Relaxed structures: Fd-3m LuIr2(100) on R-3m Bi2Te2Se(0001)

3 cells of LuIr2(100) on 5 of Bi2Te2Se(0001), with [001] along [10-10]; the film is strained by +0.4% and −3.4% in the plane and +2.1% along its normal. The learned potential PET-MAD placed the film on the substrate, for up to three pairs of terminations. DFT then relaxed up to 6 Å on each side of the interface, with the rest of the substrate held and the rest of the film rigid, and the same atoms of each slab alone.

The interface (30 Bi, 42 Ir, 21 Lu, 15 Se and 30 Te atoms), relaxed in r2SCAN+rVV10:
138
Lattice="0 7.4588 0 -10.7658 -3.7294 0 0 0 56" pbc="T T F"
Te -10.757 -3.725 6.845
Te -8.604 0.005 6.845
Te -4.298 0.005 6.845
Te -6.451 3.734 6.845
Te -2.145 3.734 6.845
Bi -8.606 -2.481 8.6
Bi -10.759 1.248 8.6
Bi -6.453 1.248 8.6
Bi -2.147 1.248 8.6
Bi -4.3 4.977 8.6
Se -10.761 -1.24 10.451
Se -6.455 -1.24 10.451
Se -8.608 2.49 10.451
Se -4.302 2.49 10.451
Se -2.148 6.219 10.451
Bi -8.613 0 12.287
Bi -4.306 0 12.287
Bi 0 0 12.287
Bi -6.46 3.729 12.287
Bi -2.153 3.729 12.287
Te -8.613 -2.486 14.046
Te -6.46 1.243 14.046
Te -2.153 1.243 14.046
Te -4.306 4.973 14.046
Te 0 4.973 14.046
Te -6.46 -1.243 17.151
Te -8.613 2.486 17.151
Te -4.306 2.486 17.151
Te 0 2.486 17.151
Te -2.153 6.216 17.151
Bi -8.613 0 18.909
Bi -4.306 0 18.909
Bi 0 0 18.909
Bi -6.46 3.729 18.909
Bi -2.153 3.729 18.909
Se -8.613 -2.486 20.756
Se -6.46 1.243 20.756
Se -2.153 1.243 20.756
Se -4.306 4.973 20.756
Se 0 4.973 20.756
Bi -6.46 -1.243 22.602
Bi -8.613 2.486 22.602
Bi -4.306 2.486 22.602
Bi 0 2.486 22.602
Bi -2.153 6.216 22.602
Te -8.613 0 24.361
Te -4.306 0 24.361
Te 0 0 24.361
Te -6.46 3.729 24.361
Te -2.153 3.729 24.361
Te -8.613 -2.486 27.465
Te -6.46 1.243 27.465
Te -2.153 1.243 27.465
Te -4.306 4.973 27.465
Te 0 4.972 27.465
Bi -6.46 -1.243 29.224
Bi -8.613 2.486 29.224
Bi -4.306 2.486 29.224
Bi 0 2.486 29.224
Bi -2.153 6.216 29.224
Se -8.629 -0.01 30.817
Se -0.078 0.033 31.035
Se -6.387 3.788 31.106
Se -4.189 0.013 31.202
Se -2.266 3.767 31.185
Bi -2.105 1.111 32.65
Bi -4.41 4.762 32.676
Bi -10.057 0.879 33.069
Bi -7.088 0.387 33.775
Bi -9.115 -1.927 33.941
Te -1.637 6.254 34.53
Te -4.304 2.457 34.737
Te -5.05 -1.311 35.841
Te -8.041 2.848 36.102
Te -0.885 3 36.12
Ir -6.114 1.043 36.392
Ir -9.825 -2.563 36.566
Ir -2.859 4.923 36.599
Lu -8.727 -0.07 37.159
Lu -1.635 0.004 37.281
Lu -5.24 3.627 37.397
Ir -6.159 -0.963 38.216
Ir -9.655 2.673 38.225
Ir -2.538 2.717 38.239
Ir -0.767 4.682 38.289
Ir -4.416 0.912 38.441
Ir -7.947 4.606 38.393
Lu -10.618 -1.832 39.212
Lu -7.052 1.786 39.239
Lu -3.444 5.601 39.231
Ir -7.884 -0.943 40.14
Ir -9.694 0.885 40.147
Ir -0.701 6.539 40.1
Ir -2.465 0.923 40.161
Ir -4.279 2.782 40.174
Ir -6.074 4.635 40.161
Lu -5.205 -0.029 41.109
Lu -8.804 3.708 41.059
Lu -1.613 3.736 41.05
Ir -9.681 -0.963 42.03
Ir -6.103 2.775 42.029
Ir -2.485 6.492 42.04
Ir -7.887 0.907 42.061
Ir -0.706 0.899 42.075
Ir -4.273 4.616 42.074
Lu -6.96 -1.883 42.987
Lu -10.549 1.846 42.987
Lu -3.372 1.846 42.987
Ir -9.651 -2.815 43.934
Ir -4.27 -0.951 43.936
Ir -6.063 0.914 43.934
Ir -7.858 2.778 43.936
Ir -0.681 2.778 43.936
Ir -2.474 4.643 43.934
Lu -8.774 -0.037 44.863
Lu -1.597 -0.037 44.863
Lu -5.186 3.692 44.863
Ir -4.223 0.927 45.804
Ir -7.812 4.656 45.804
Ir -0.635 4.656 45.804
Ir -6.059 -0.907 45.884
Ir -9.648 2.822 45.884
Ir -2.47 2.822 45.884
Lu -10.624 -1.919 46.702
Lu -7.035 1.81 46.702
Lu -3.447 5.54 46.702
Ir -7.966 -0.969 47.669
Ir -9.625 0.897 47.717
Ir -2.447 0.897 47.717
Ir -4.377 2.76 47.669
Ir -6.036 4.626 47.717
Ir -0.789 6.49 47.669
Lu -5.249 -0.041 48.595
Lu -8.838 3.688 48.595
Lu -1.661 3.688 48.595
Ir -10.033 -1.265 49.182
Ir -6.444 2.464 49.182
Ir -2.856 6.194 49.182

The strained slab of Fd-3m LuIr2(100) alone (42 Ir and 21 Lu atoms), relaxed in r2SCAN+rVV10:
63
Lattice="0 7.4588 0 -10.7658 -3.7294 0 0 0 25.6" pbc="T T F"
Ir -10.042 -2.519 6.62
Ir -6.453 1.21 6.62
Ir -2.865 4.939 6.62
Lu -8.913 0.056 7.207
Lu -1.736 0.056 7.207
Lu -5.324 3.786 7.207
Ir -6.101 -0.919 8.098
Ir -4.414 0.952 8.145
Ir -9.69 2.811 8.097
Ir -2.513 2.811 8.097
Ir -8.003 4.681 8.145
Ir -0.826 4.681 8.145
Lu -10.685 -1.811 9.069
Lu -7.096 1.919 9.069
Lu -3.507 5.648 9.069
Ir -7.906 -0.91 9.945
Ir -9.71 0.909 9.939
Ir -2.533 0.909 9.939
Ir -4.317 2.82 9.945
Ir -6.122 4.638 9.939
Ir -0.729 6.549 9.945
Lu -5.243 0.031 10.909
Lu -8.832 3.76 10.909
Lu -1.655 3.76 10.909
Ir -9.71 -0.936 11.856
Ir -7.918 0.932 11.871
Ir -0.741 0.932 11.871
Ir -6.122 2.793 11.856
Ir -4.33 4.662 11.871
Ir -2.533 6.523 11.856
Lu -7.009 -1.855 12.801
Lu -10.597 1.874 12.801
Lu -3.42 1.874 12.801
Ir -9.7 -2.787 13.748
Ir -4.318 -0.923 13.75
Ir -6.111 0.942 13.748
Ir -7.907 2.806 13.75
Ir -0.73 2.806 13.75
Ir -2.523 4.671 13.748
Lu -8.823 -0.009 14.677
Lu -1.646 -0.009 14.677
Lu -5.234 3.72 14.677
Ir -4.272 0.954 15.618
Ir -7.86 4.684 15.618
Ir -0.683 4.684 15.618
Ir -6.108 -0.879 15.698
Ir -9.696 2.85 15.698
Ir -2.519 2.85 15.698
Lu -10.673 -1.891 16.516
Lu -7.084 1.838 16.516
Lu -3.495 5.568 16.516
Ir -8.014 -0.941 17.483
Ir -9.673 0.925 17.531
Ir -2.496 0.925 17.531
Ir -4.426 2.788 17.483
Ir -6.085 4.654 17.531
Ir -0.837 6.518 17.483
Lu -5.298 -0.013 18.409
Lu -8.886 3.716 18.409
Lu -1.709 3.716 18.409
Ir -10.081 -1.237 18.996
Ir -6.493 2.492 18.996
Ir -2.904 6.222 18.996

The interface (30 Bi, 42 Ir, 21 Lu, 15 Se and 30 Te atoms), relaxed in r2SCAN+rVV10:
138
Lattice="0 7.4588 0 -10.7658 -3.7294 0 0 0 56" pbc="T T F"
Te -10.757 -3.725 7.077
Te -8.604 0.005 7.077
Te -4.298 0.005 7.077
Te -6.451 3.734 7.077
Te -2.145 3.734 7.077
Bi -8.606 -2.481 8.832
Bi -10.759 1.248 8.832
Bi -6.453 1.248 8.832
Bi -2.147 1.248 8.832
Bi -4.3 4.977 8.832
Se -10.761 -1.24 10.683
Se -6.455 -1.24 10.683
Se -8.608 2.49 10.683
Se -4.302 2.49 10.683
Se -2.148 6.219 10.683
Bi -8.613 0 12.519
Bi -4.306 0 12.519
Bi 0 0 12.519
Bi -6.46 3.729 12.519
Bi -2.153 3.729 12.519
Te -8.613 -2.486 14.278
Te -6.46 1.243 14.278
Te -2.153 1.243 14.278
Te -4.306 4.973 14.278
Te 0 4.973 14.278
Te -6.46 -1.243 17.383
Te -8.613 2.486 17.383
Te -4.306 2.486 17.383
Te 0 2.486 17.383
Te -2.153 6.216 17.383
Bi -8.613 0 19.141
Bi -4.306 0 19.141
Bi 0 0 19.141
Bi -6.46 3.729 19.141
Bi -2.153 3.729 19.141
Se -8.613 -2.486 20.988
Se -6.46 1.243 20.988
Se -2.153 1.243 20.988
Se -4.306 4.973 20.988
Se 0 4.973 20.988
Bi -6.46 -1.243 22.834
Bi -8.613 2.486 22.834
Bi -4.306 2.486 22.834
Bi 0 2.486 22.834
Bi -2.153 6.216 22.834
Te -8.613 0 24.593
Te -4.306 0 24.593
Te 0 0 24.593
Te -6.46 3.729 24.593
Te -2.153 3.729 24.593
Te -8.613 -2.486 27.697
Te -6.46 1.243 27.697
Te -2.153 1.243 27.697
Te -4.306 4.973 27.697
Te 0 4.972 27.697
Bi -6.46 -1.243 29.456
Bi -8.613 2.486 29.456
Bi -4.306 2.486 29.456
Bi 0 2.486 29.456
Bi -2.153 6.216 29.456
Se -8.562 0.036 31.245
Se -2.132 3.688 31.209
Se -0.046 7.418 31.29
Se -4.37 0.079 31.364
Se -6.487 3.634 31.474
Bi -6.432 0.951 32.907
Bi -0.236 5.195 33.011
Bi -8.401 -2.565 33.052
Bi -3.286 5.196 33.41
Bi -2.277 2.697 35.038
Te -6.5 -1.466 35.084
Te -9.111 2.891 35.13
Te -10.048 -0.601 35.651
Te -5.464 2.204 35.747
Te -2.805 -0.559 35.934
Lu -0.316 0.602 36.929
Lu -7.707 0.703 36.932
Lu -4.23 4.558 36.911
Ir -3.391 1.795 37.526
Ir -1.257 3.405 37.584
Ir -6.899 -2.034 37.75
Ir -8.464 3.454 37.817
Ir -4.842 -0.251 37.876
Ir -10.476 1.579 37.892
Lu -9.456 -1.175 38.881
Lu -5.903 2.576 38.861
Lu -2.271 6.267 38.863
Ir -1.501 1.581 39.517
Ir -3.131 3.58 39.488
Ir -6.756 -0.179 39.602
Ir -10.32 3.547 39.63
Ir -8.634 1.613 39.692
Ir -5.109 5.295 39.658
Lu -4.081 0.68 40.586
Lu -7.683 4.413 40.648
Lu -0.52 4.403 40.621
Ir -10.434 -2.055 41.483
Ir -8.543 -0.281 41.534
Ir -1.4 -0.243 41.498
Ir -6.802 1.619 41.542
Ir -4.941 3.424 41.489
Ir -3.192 5.335 41.49
Lu -5.888 -1.186 42.462
Lu -9.476 2.543 42.462
Lu -2.299 2.543 42.462
Ir -8.579 -2.118 43.409
Ir -10.374 -0.255 43.41
Ir -3.197 -0.255 43.41
Ir -4.99 1.611 43.409
Ir -6.786 3.475 43.41
Ir -1.402 5.34 43.409
Lu -7.681 0.677 44.361
Lu -0.504 0.677 44.361
Lu -4.093 4.407 44.361
Ir -6.781 -2.128 45.302
Ir -4.977 -0.232 45.32
Ir -10.369 1.601 45.302
Ir -3.192 1.601 45.302
Ir -8.566 3.497 45.32
Ir -1.389 3.497 45.32
Lu -9.475 -1.186 46.304
Lu -5.886 2.543 46.304
Lu -2.297 6.273 46.304
Ir -6.789 -0.273 47.166
Ir -8.567 1.625 47.161
Ir -1.39 1.625 47.161
Ir -10.378 3.456 47.166
Ir -3.2 3.456 47.166
Ir -4.978 5.354 47.161
Lu -4.091 0.681 48.286
Lu -7.68 4.411 48.286
Lu -0.502 4.411 48.286
Ir -10.326 -2.098 48.955
Ir -8.622 -0.283 48.961
Ir -1.445 -0.283 48.961
Ir -6.737 1.632 48.955
Ir -5.034 3.446 48.961
Ir -3.149 5.361 48.955

The strained slab of Fd-3m LuIr2(100) alone (42 Ir and 21 Lu atoms), relaxed in r2SCAN+rVV10:
63
Lattice="0 7.4588 0 -10.7658 -3.7294 0 0 0 25.6" pbc="T T F"
Lu -7.692 0.644 6.822
Lu -0.515 0.644 6.822
Lu -4.104 4.373 6.822
Ir -6.953 -2.104 7.582
Ir -4.848 -0.333 7.582
Ir -10.541 1.625 7.582
Ir -3.364 1.625 7.582
Ir -8.437 3.396 7.582
Ir -1.26 3.396 7.582
Lu -9.489 -1.219 8.69
Lu -5.9 2.51 8.69
Lu -2.311 6.24 8.69
Ir -6.73 -0.237 9.427
Ir -8.656 1.526 9.424
Ir -1.479 1.526 9.424
Ir -10.319 3.492 9.427
Ir -3.142 3.492 9.427
Ir -5.068 5.256 9.424
Lu -4.106 0.646 10.441
Lu -7.694 4.375 10.441
Lu -0.517 4.375 10.441
Ir -10.429 -2.114 11.343
Ir -8.547 -0.322 11.345
Ir -1.37 -0.322 11.345
Ir -6.84 1.615 11.343
Ir -4.959 3.408 11.345
Ir -3.252 5.345 11.343
Lu -5.899 -1.218 12.288
Lu -9.488 2.511 12.288
Lu -2.311 2.511 12.288
Ir -8.59 -2.151 13.236
Ir -10.386 -0.287 13.237
Ir -3.209 -0.287 13.237
Ir -5.002 1.579 13.236
Ir -6.797 3.443 13.237
Ir -1.413 5.308 13.236
Lu -7.693 0.645 14.188
Lu -0.515 0.645 14.188
Lu -4.104 4.375 14.188
Ir -6.792 -2.16 15.128
Ir -4.989 -0.265 15.146
Ir -10.381 1.569 15.128
Ir -3.203 1.569 15.128
Ir -8.577 3.465 15.146
Ir -1.4 3.465 15.146
Lu -9.486 -1.218 16.13
Lu -5.897 2.511 16.13
Lu -2.309 6.241 16.13
Ir -6.8 -0.305 16.993
Ir -8.578 1.593 16.988
Ir -1.401 1.593 16.988
Ir -10.389 3.424 16.993
Ir -3.212 3.424 16.993
Ir -4.99 5.322 16.988
Lu -4.102 0.649 18.112
Lu -7.691 4.379 18.112
Lu -0.514 4.379 18.112
Ir -10.338 -2.13 18.781
Ir -8.633 -0.315 18.788
Ir -1.456 -0.315 18.788
Ir -6.749 1.599 18.781
Ir -5.045 3.414 18.788
Ir -3.16 5.329 18.781

The interface (30 Bi, 42 Ir, 21 Lu, 15 Se and 30 Te atoms), relaxed in r2SCAN+rVV10:
138
Lattice="0 7.4588 0 -10.7658 -3.7294 0 0 0 56" pbc="T T F"
Te -10.757 -3.725 6.974
Te -8.604 0.005 6.974
Te -4.298 0.005 6.974
Te -6.451 3.734 6.974
Te -2.145 3.734 6.974
Bi -8.606 -2.481 8.729
Bi -10.759 1.248 8.729
Bi -6.453 1.248 8.729
Bi -2.147 1.248 8.729
Bi -4.3 4.977 8.729
Se -10.761 -1.24 10.58
Se -6.455 -1.24 10.58
Se -8.608 2.49 10.58
Se -4.302 2.49 10.58
Se -2.148 6.219 10.58
Bi -8.613 0 12.416
Bi -4.306 0 12.416
Bi 0 0 12.416
Bi -6.46 3.729 12.416
Bi -2.153 3.729 12.416
Te -8.613 -2.486 14.175
Te -6.46 1.243 14.175
Te -2.153 1.243 14.175
Te -4.306 4.973 14.175
Te 0 4.973 14.175
Te -6.46 -1.243 17.279
Te -8.613 2.486 17.279
Te -4.306 2.486 17.279
Te 0 2.486 17.279
Te -2.153 6.216 17.279
Bi -8.613 0 19.038
Bi -4.306 0 19.038
Bi 0 0 19.038
Bi -6.46 3.729 19.038
Bi -2.153 3.729 19.038
Se -8.613 -2.486 20.885
Se -6.46 1.243 20.885
Se -2.153 1.243 20.885
Se -4.306 4.973 20.885
Se 0 4.973 20.885
Bi -6.46 -1.243 22.731
Bi -8.613 2.486 22.731
Bi -4.306 2.486 22.731
Bi 0 2.486 22.731
Bi -2.153 6.216 22.731
Te -8.613 0 24.49
Te -4.306 0 24.49
Te 0 0 24.49
Te -6.46 3.729 24.49
Te -2.153 3.729 24.49
Te -8.613 -2.486 27.595
Te -6.46 1.243 27.595
Te -2.153 1.243 27.595
Te -4.306 4.973 27.595
Te 0 4.972 27.595
Bi -6.46 -1.243 29.353
Bi -8.613 2.486 29.353
Bi -4.306 2.486 29.353
Bi 0 2.486 29.353
Bi -2.153 6.216 29.353
Se -6.486 3.554 31.105
Se -4.333 0.032 31.204
Se -2.051 3.75 31.18
Se -0.033 0.014 31.308
Se -8.54 0.056 31.32
Bi -4.795 5.006 32.94
Bi -2.135 1.261 32.991
Bi -0.012 5.009 33.004
Bi -8.163 -2.467 33.114
Bi -6.467 1.131 33.277
Te -2.429 6.119 34.663
Te -10.682 -1.306 34.805
Te -8.602 2.548 34.936
Te -4.147 2.793 34.937
Te -6.826 -0.937 35.497
Ir -3.586 4.718 36.862
Ir -9.086 -0.819 37.033
Ir -7.242 1.164 37.022
Ir -0.084 1.077 37.1
Ir -5.527 2.923 37.121
Ir -1.934 6.698 37.132
Lu -1.026 3.857 37.715
Lu -4.555 0.148 37.766
Lu -8.167 3.954 37.805
Ir -9.077 1.098 38.801
Ir -5.431 4.857 38.82
Ir -0.047 6.652 38.835
Ir -7.21 -0.742 38.855
Ir -1.869 1.12 38.899
Ir -3.644 2.954 38.858
Lu -9.948 -1.684 39.733
Lu -2.762 5.734 39.705
Lu -6.362 2.021 39.777
Ir -5.417 -0.766 40.706
Ir -3.698 1.097 40.708
Ir -9.015 2.95 40.714
Ir -1.859 2.989 40.726
Ir -7.267 4.812 40.674
Ir -0.061 4.786 40.714
Lu -8.138 0.148 41.63
Lu -0.968 0.156 41.62
Lu -4.549 3.906 41.617
Ir -9.033 -2.633 42.614
Ir -3.648 -0.768 42.613
Ir -5.444 1.096 42.614
Ir -7.237 2.962 42.613
Ir -0.06 2.962 42.613
Ir -1.855 4.825 42.614
Lu -6.341 -1.701 43.561
Lu -9.929 2.029 43.561
Lu -2.752 2.029 43.561
Ir -9 -0.789 44.511
Ir -7.262 1.122 44.518
Ir -0.085 1.122 44.518
Ir -5.412 2.941 44.511
Ir -3.674 4.851 44.518
Ir -1.823 6.67 44.511
Lu -4.547 0.163 45.38
Lu -8.135 3.893 45.38
Lu -0.958 3.893 45.38
Ir -7.172 -0.731 46.417
Ir -9.091 1.055 46.419
Ir -1.914 1.055 46.419
Ir -10.761 2.998 46.417
Ir -3.583 2.999 46.417
Ir -5.502 4.784 46.419
Lu -9.93 -1.702 47.192
Lu -6.341 2.027 47.192
Lu -2.752 5.757 47.192
Ir -5.308 -0.783 48.287
Ir -3.776 1.101 48.29
Ir -8.897 2.946 48.287
Ir -1.719 2.946 48.287
Ir -7.365 4.83 48.29
Ir -0.188 4.83 48.29
Lu -8.131 0.157 49.038
Lu -0.954 0.157 49.038
Lu -4.543 3.886 49.038

The strained slab of Fd-3m LuIr2(100) alone (42 Ir and 21 Lu atoms), relaxed in r2SCAN+rVV10:
63
Lattice="0 7.4588 0 -10.7658 -3.7294 0 0 0 25.6" pbc="T T F"
Ir -10.752 -2.783 6.822
Ir -9.057 -0.919 6.819
Ir -7.164 0.947 6.822
Ir -5.469 2.811 6.819
Ir -3.575 4.676 6.822
Ir -1.88 6.54 6.819
Lu -4.521 0.016 7.521
Lu -8.111 3.742 7.521
Lu -0.934 3.743 7.521
Ir -7.229 -0.953 8.617
Ir -8.994 0.976 8.62
Ir -1.816 0.976 8.62
Ir -3.64 2.776 8.618
Ir -5.405 4.706 8.62
Ir -0.052 6.506 8.618
Lu -9.905 -1.852 9.454
Lu -6.317 1.878 9.453
Lu -2.729 5.607 9.454
Ir -5.403 -0.889 10.443
Ir -3.646 0.913 10.443
Ir -8.992 2.84 10.442
Ir -1.814 2.84 10.442
Ir -7.234 4.643 10.443
Ir -0.057 4.643 10.442
Lu -8.111 0.014 11.368
Lu -0.934 0.013 11.367
Lu -4.522 3.743 11.368
Ir -9.009 -2.785 12.364
Ir -3.625 -0.919 12.363
Ir -5.421 0.945 12.364
Ir -7.214 2.81 12.363
Ir -0.037 2.81 12.363
Ir -1.832 4.674 12.364
Lu -6.318 -1.852 13.312
Lu -9.906 1.877 13.312
Lu -2.729 1.877 13.312
Ir -8.977 -0.941 14.262
Ir -7.239 0.97 14.268
Ir -0.062 0.97 14.268
Ir -5.388 2.789 14.262
Ir -3.651 4.699 14.268
Ir -1.8 6.518 14.262
Lu -4.523 0.012 15.131
Lu -8.112 3.741 15.131
Lu -0.935 3.741 15.131
Ir -7.149 -0.883 16.167
Ir -9.068 0.903 16.169
Ir -1.89 0.903 16.169
Ir -10.737 2.847 16.167
Ir -3.56 2.847 16.167
Ir -5.479 4.633 16.169
Lu -9.906 -1.854 16.943
Lu -6.318 1.875 16.943
Lu -2.729 5.605 16.943
Ir -5.285 -0.935 18.037
Ir -3.753 0.949 18.041
Ir -8.873 2.795 18.037
Ir -1.696 2.795 18.037
Ir -7.341 4.679 18.041
Ir -0.164 4.679 18.041
Lu -8.108 0.005 18.789
Lu -0.931 0.005 18.789
Lu -4.519 3.734 18.789
